Relaxed structures from a DFT study of IrAl3 (P63/mmc)

They can include metastable forms and reference structures, such as a clean host or a free molecule. Learned potentials proposed many of the starting structures, and made any amorphous part.

A crystal (IrAl3), relaxed in rev-vdW-DF2:
{"group": "P6_3/mmc", "cell": {"a": 4.287, "c": 7.778}, "sites": [["Al", "2b", 0, 0, 0.25], ["Al", "4f", "1/3", "2/3", 0.5789], ["Ir", "2c", "1/3", "2/3", 0.25]]}
